Relaxed structures from a DFT study of N on O's site next to interstitial F in SiO2 (P3221)

They can include metastable forms, forms that only their symmetry keeps from distorting, and reference structures, such as a clean host or a free molecule. Many lattices were held, and may come from another functional. Learned potentials proposed many of the starting structures, and made any amorphous part.

A supercell with the defect (1 F, 1 N, 95 O and 48 Si atoms, charge -1, net moment 1 μB), relaxed in HSE06:
145
Lattice="-12.2981 4.2602 0 -2.4596 -12.7805 0 7.3788 4.2602 10.8321" pbc="T T T"
Si -11 -1.987 0.05
Si -8.562 2.232 0.038
O -2.179 -6.078 0.543
O -4.65 -1.854 0.543
O -4.635 -10.257 0.645
O -12.025 -6.006 0.633
O -7.097 2.484 0.649
O -7.114 -6.026 0.684
O -9.548 -1.744 0.696
O -11.999 2.493 0.679
O -9.573 -6.854 1.025
O -2.183 -10.997 1.144
O -4.635 -6.774 1.136
O -2.175 -2.467 1.137
O -4.632 1.762 1.125
O -7.096 -2.513 1.181
O -12.023 -2.441 1.211
O -9.55 1.756 1.217
Si -10.989 -6.581 1.734
Si -3.651 -2.254 1.739
Si -3.631 -10.755 1.802
Si -6.074 -6.525 1.807
Si -1.215 -6.445 1.779
Si -6.074 1.998 1.797
Si -8.534 -2.238 1.851
Si -11.008 2.001 1.861
O -11.539 -7.944 2.382
O -4.112 -3.622 2.449
O -6.577 -7.896 2.485
O -1.685 -7.814 2.489
O -9.059 -3.612 2.5
O 0.778 -3.636 2.507
O -6.591 0.627 2.456
O -1.703 0.656 2.461
O -1.27 -5.213 2.814
O -3.655 -1.06 2.824
O -3.537 -9.625 2.946
O -10.823 -5.501 2.915
O -5.981 3.119 2.948
O -5.971 -5.4 2.959
O -8.448 -1.111 3
O 1.357 -1.121 2.995
Si -7.521 -8.535 3.627
Si -2.608 -8.496 3.619
Si -9.959 -4.347 3.615
Si -5.039 -4.259 3.602
Si -0.229 -4.254 3.611
Si -7.503 0.026 3.648
Si -2.717 0.025 3.553
Si -9.96 4.255 3.613
O -5.98 -3.128 4.245
O -3.647 1.181 4.189
O 1.437 1.171 4.247
O -8.484 -7.423 4.273
O -3.567 -7.389 4.286
O -10.983 -3.347 4.322
O -1.063 -3.088 4.335
O -8.377 1.164 4.355
O 0.546 -5.217 4.614
O -1.898 -0.645 4.746
O -8.957 3.666 4.723
O -1.672 -9.138 4.763
O -8.992 -4.933 4.762
O -4.114 -4.878 4.771
O -6.538 -0.626 4.763
O -4.134 3.649 4.805
Si 1.224 -6.413 5.396
Si -8.539 -6.314 5.44
Si -3.602 -6.254 5.429
Si -6.074 -2.018 5.41
Si -1.179 -1.912 5.449
Si -3.613 2.247 5.402
Si 1.321 2.269 5.417
F 1.499 -3.147 5.488
Si -8.413 2.34 5.475
O -9.607 -1.818 5.986
O -2.119 2.445 5.968
O -6.876 2.577 5.955
O -7.08 -6.085 6.079
O -2.143 -6.029 6.061
O -4.649 -1.786 6.11
N 0.291 -1.379 6.091
O 2.765 2.539 6.076
O -7.13 -2.531 6.511
O 0.289 -6.866 6.63
O -4.599 -6.737 6.602
O -2.173 -2.469 6.61
O -4.529 1.745 6.634
O 0.314 1.786 6.583
O -7.101 6 6.597
O 3.091 -2.168 6.849
Si 1.427 -2.316 6.998
Si -8.583 -2.268 7.15
Si -6.06 -6.533 7.239
Si -1.155 -6.515 7.245
Si -6.017 2.025 7.203
Si -1.16 1.998 7.188
Si 3.738 1.994 7.244
Si -3.618 -2.25 7.259
O 3.227 -7.899 7.839
O 0.917 -3.675 7.801
O -6.606 0.66 7.825
O -1.727 -7.859 7.916
O -4.118 -3.636 7.914
O -1.705 0.646 7.87
O 3.166 0.642 7.874
O -4.083 4.865 7.901
O 3.821 -5.386 8.281
O -1.15 3.15 8.321
O -6.015 -5.395 8.379
O -1.04 -5.359 8.353
O 1.345 -1.265 8.358
O -3.571 -1.116 8.411
O -5.969 3.124 8.388
O 3.843 3.112 8.405
Si -0.052 -4.216 8.941
Si 2.32 -8.518 9.019
Si -5.072 -4.274 9.044
Si 2.226 -0.098 8.971
Si -7.552 0.003 8.958
Si -2.617 0.018 9.044
Si -0.205 4.242 9.031
Si -5.045 4.26 9.046
O 3.783 -3.179 9.649
O -1.001 -3.075 9.577
O 1.391 -7.378 9.67
O -6.021 -3.147 9.685
O 1.267 1.023 9.66
O -3.543 1.145 9.731
O -5.978 5.412 9.672
O -1.138 5.35 9.731
O -6.611 -0.644 10.107
O 3.211 -0.646 10.146
O 0.728 3.552 10.147
O -4.159 -4.917 10.205
O 0.8 -4.863 10.162
O -1.671 -0.612 10.189
O -4.125 3.651 10.22
O 5.743 3.656 10.167
Si 1.299 -6.242 10.81
Si -6.097 -1.995 10.81
Si -1.14 -2.017 10.774
Si 3.722 -2.031 10.772
Si 1.249 2.168 10.787
Si 6.237 2.274 10.83
